Relaxed structures from a DFT study of Mg on Si's site in Si (Fd-3m)

They can include metastable forms, forms that only their symmetry keeps from distorting, and reference structures, such as a clean host or a free molecule. Many lattices were held, and may come from another functional. Learned potentials proposed many of the starting structures, and made any amorphous part.

A supercell with the defect (1 Mg and 63 Si atoms, charge -2), relaxed in r2SCAN:
64
Lattice="10.8884 0 0 0 0 10.8885 0 -10.8885 0" pbc="T T T"
Si 0.657 -10.219 0.665
Si 6.113 -10.219 0.705
Si 3.415 -7.472 0.666
Si 8.838 -7.494 0.69
Si 0.684 -4.76 0.681
Si 6.114 -4.787 0.665
Si 3.403 -2.041 0.691
Si 8.861 -2.029 0.665
Si 4.727 -8.837 2.033
Si 2.045 -6.127 2.043
Si 4.79 -3.426 2.017
Si 10.206 -3.399 2.043
Si 2.018 -0.654 2.017
Si 7.496 -0.717 2.033
Si 10.198 -8.857 2.053
Si 7.475 -6.134 2.053
Si 3.305 -10.135 3.33
Si 6.198 -2.139 3.329
Si 8.824 -10.22 3.415
Si 0.657 -7.47 3.414
Si 6.113 -7.509 3.415
Si 3.402 -4.754 3.403
Si 8.862 -4.787 3.414
Si 0.69 -2.042 3.403
Si 2.018 -8.823 4.738
Si 7.51 -3.426 4.738
Mg 4.792 -0.652 4.735
Si 7.494 -8.839 4.8
Si 4.763 -6.122 4.764
Si 10.214 -6.119 4.771
Si 2.038 -3.406 4.788
Si 10.211 -0.681 4.764
Si 0.69 -10.209 6.125
Si 3.404 -7.497 6.124
Si 8.861 -7.472 6.112
Si 0.678 -4.766 6.11
Si 6.123 -4.754 6.125
Si 8.836 -2.04 6.124
Si 6.197 -10.136 6.223
Si 3.35 -2.094 6.177
Si 4.789 -8.824 7.509
Si 10.206 -8.849 7.482
Si 2.048 -6.118 7.478
Si 7.483 -6.127 7.482
Si 4.739 -3.406 7.49
Si 10.215 -3.396 7.478
Si 2.038 -0.705 7.49
Si 7.509 -0.655 7.509
Si 3.402 -10.209 8.838
Si 0.684 -7.486 8.843
Si 3.417 -4.767 8.85
Si 8.846 -4.76 8.843
Si 0.677 -2.028 8.85
Si 6.123 -2.042 8.838
Si 8.862 -10.22 8.871
Si 6.112 -7.471 8.871
Si 7.475 -8.858 10.218
Si 2.045 -8.849 10.209
Si 4.756 -6.118 10.202
Si 10.206 -6.126 10.21
Si 2.048 -3.396 10.2
Si 7.484 -3.399 10.209
Si 4.764 -0.681 10.206
Si 10.215 -0.688 10.202

A supercell with the defect (1 Mg and 63 Si atoms, charge -2), relaxed in HSE06:
64
Lattice="10.8884 0 0 0 0 10.8885 0 -10.8885 0" pbc="T T T"
Si 0.657 -10.218 0.665
Si 6.114 -10.219 0.705
Si 3.414 -7.472 0.666
Si 8.838 -7.494 0.69
Si 0.684 -4.76 0.682
Si 6.114 -4.788 0.665
Si 3.403 -2.041 0.692
Si 8.861 -2.03 0.665
Si 4.728 -8.836 2.031
Si 2.045 -6.126 2.043
Si 4.791 -3.426 2.017
Si 10.206 -3.399 2.043
Si 2.018 -0.653 2.017
Si 7.497 -0.716 2.031
Si 10.199 -8.857 2.052
Si 7.476 -6.134 2.053
Si 3.306 -10.134 3.33
Si 6.199 -2.138 3.33
Si 8.824 -10.219 3.414
Si 0.657 -7.47 3.414
Si 6.113 -7.509 3.415
Si 3.402 -4.754 3.404
Si 8.862 -4.787 3.414
Si 0.69 -2.042 3.404
Si 2.018 -8.822 4.737
Si 7.511 -3.426 4.737
Mg 4.791 -0.653 4.736
Si 7.496 -8.837 4.8
Si 4.763 -6.122 4.764
Si 10.214 -6.119 4.771
Si 2.037 -3.407 4.788
Si 10.21 -0.681 4.764
Si 0.69 -10.21 6.125
Si 3.404 -7.498 6.124
Si 8.861 -7.472 6.113
Si 0.676 -4.768 6.111
Si 6.123 -4.754 6.125
Si 8.835 -2.04 6.124
Si 6.197 -10.135 6.222
Si 3.348 -2.096 6.179
Si 4.79 -8.823 7.509
Si 10.206 -8.849 7.482
Si 2.049 -6.118 7.478
Si 7.483 -6.127 7.482
Si 4.739 -3.408 7.491
Si 10.215 -3.396 7.478
Si 2.036 -0.705 7.491
Si 7.51 -0.654 7.51
Si 3.403 -10.21 8.837
Si 0.684 -7.487 8.843
Si 8.845 -4.76 8.843
Si 6.123 -2.041 8.837
Si 8.862 -10.22 8.871
Si 6.113 -7.471 8.871
Si 3.415 -4.769 8.851
Si 0.675 -2.029 8.851
Si 7.475 -8.857 10.217
Si 2.045 -8.849 10.209
Si 4.756 -6.118 10.202
Si 10.206 -6.126 10.209
Si 2.049 -3.396 10.2
Si 7.483 -3.399 10.209
Si 4.764 -0.68 10.207
Si 10.215 -0.688 10.202

A supercell with the defect (1 Mg and 63 Si atoms, charge -2), relaxed in PBEsol:
64
Lattice="10.8884 0 0 0 0 10.8885 0 -10.8885 0" pbc="T T T"
Si 0.653 -10.218 0.665
Si 6.111 -10.222 0.71
Si 3.416 -7.471 0.664
Si 8.837 -7.496 0.692
Si 0.684 -4.76 0.681
Si 6.114 -4.791 0.665
Si 3.403 -2.041 0.692
Si 8.863 -2.029 0.663
Si 4.725 -8.838 2.034
Si 2.045 -6.129 2.043
Si 4.789 -3.429 2.015
Si 10.204 -3.399 2.043
Si 2.015 -0.655 2.014
Si 7.496 -0.72 2.033
Si 10.196 -8.86 2.056
Si 7.473 -6.137 2.056
Si 3.297 -10.133 3.33
Si 6.201 -2.147 3.33
Si 8.82 -10.223 3.417
Si 0.653 -7.469 3.415
Si 6.11 -7.512 3.417
Si 3.401 -4.754 3.402
Si 8.864 -4.79 3.415
Si 0.69 -2.043 3.402
Si 2.013 -8.819 4.741
Si 7.513 -3.431 4.741
Mg 4.805 -0.639 4.722
Si 7.493 -8.84 4.802
Si 4.762 -6.122 4.764
Si 10.216 -6.117 4.775
Si 2.041 -3.403 4.786
Si 10.211 -0.682 4.765
Si 0.689 -10.21 6.127
Si 3.404 -7.498 6.125
Si 8.861 -7.472 6.111
Si 0.681 -4.763 6.109
Si 6.122 -4.754 6.127
Si 8.835 -2.041 6.125
Si 6.199 -10.135 6.232
Si 3.361 -2.082 6.163
Si 4.787 -8.821 7.514
Si 10.204 -8.849 7.483
Si 2.048 -6.116 7.478
Si 7.483 -6.129 7.482
Si 4.738 -3.401 7.484
Si 10.217 -3.396 7.478
Si 2.042 -0.705 7.485
Si 7.513 -0.657 7.514
Si 3.401 -10.21 8.838
Si 0.684 -7.486 8.843
Si 3.417 -4.762 8.845
Si 8.846 -4.761 8.843
Si 0.681 -2.028 8.845
Si 6.122 -2.043 8.837
Si 8.863 -10.22 8.875
Si 6.113 -7.469 8.875
Si 7.473 -8.86 10.222
Si 2.045 -8.85 10.211
Si 4.752 -6.114 10.198
Si 10.205 -6.128 10.211
Si 2.049 -3.395 10.198
Si 7.483 -3.4 10.211
Si 4.763 -0.681 10.207
Si 10.219 -0.692 10.198

A supercell with the defect (1 Mg and 63 Si atoms, charge -2), relaxed in RPBE:
64
Lattice="10.8884 0 0 0 0 10.8885 0 -10.8885 0" pbc="T T T"
Si 0.655 -10.217 0.665
Si 6.112 -10.221 0.708
Si 3.416 -7.471 0.665
Si 8.838 -7.495 0.691
Si 0.684 -4.76 0.681
Si 6.115 -4.789 0.665
Si 3.403 -2.041 0.692
Si 8.862 -2.029 0.664
Si 4.726 -8.838 2.034
Si 2.045 -6.128 2.043
Si 4.789 -3.427 2.017
Si 10.205 -3.399 2.043
Si 2.017 -0.655 2.016
Si 7.496 -0.719 2.033
Si 10.197 -8.859 2.055
Si 7.474 -6.136 2.055
Si 3.301 -10.134 3.331
Si 6.199 -2.143 3.331
Si 8.822 -10.221 3.416
Si 0.655 -7.47 3.414
Si 6.112 -7.511 3.416
Si 3.402 -4.754 3.403
Si 8.863 -4.788 3.413
Si 0.69 -2.042 3.403
Si 2.015 -8.821 4.741
Si 7.512 -3.429 4.741
Mg 4.8 -0.644 4.727
Si 7.493 -8.84 4.801
Si 4.762 -6.122 4.765
Si 10.215 -6.118 4.773
Si 2.04 -3.404 4.786
Si 10.21 -0.682 4.764
Si 0.69 -10.21 6.126
Si 3.404 -7.497 6.125
Si 8.861 -7.472 6.112
Si 0.68 -4.764 6.109
Si 6.123 -4.754 6.126
Si 8.835 -2.04 6.125
Si 6.197 -10.136 6.227
Si 3.359 -2.085 6.166
Si 4.788 -8.823 7.512
Si 10.205 -8.849 7.483
Si 2.048 -6.117 7.478
Si 7.483 -6.128 7.483
Si 4.738 -3.403 7.486
Si 10.216 -3.397 7.478
Si 2.041 -0.706 7.487
Si 7.511 -0.657 7.512
Si 3.401 -10.21 8.837
Si 0.684 -7.486 8.843
Si 3.416 -4.764 8.846
Si 8.846 -4.76 8.843
Si 0.679 -2.029 8.847
Si 6.123 -2.042 8.837
Si 8.862 -10.219 8.873
Si 6.113 -7.47 8.873
Si 7.473 -8.859 10.221
Si 2.045 -8.849 10.21
Si 4.754 -6.115 10.2
Si 10.205 -6.127 10.211
Si 2.048 -3.396 10.2
Si 7.483 -3.399 10.21
Si 4.763 -0.681 10.207
Si 10.217 -0.69 10.2
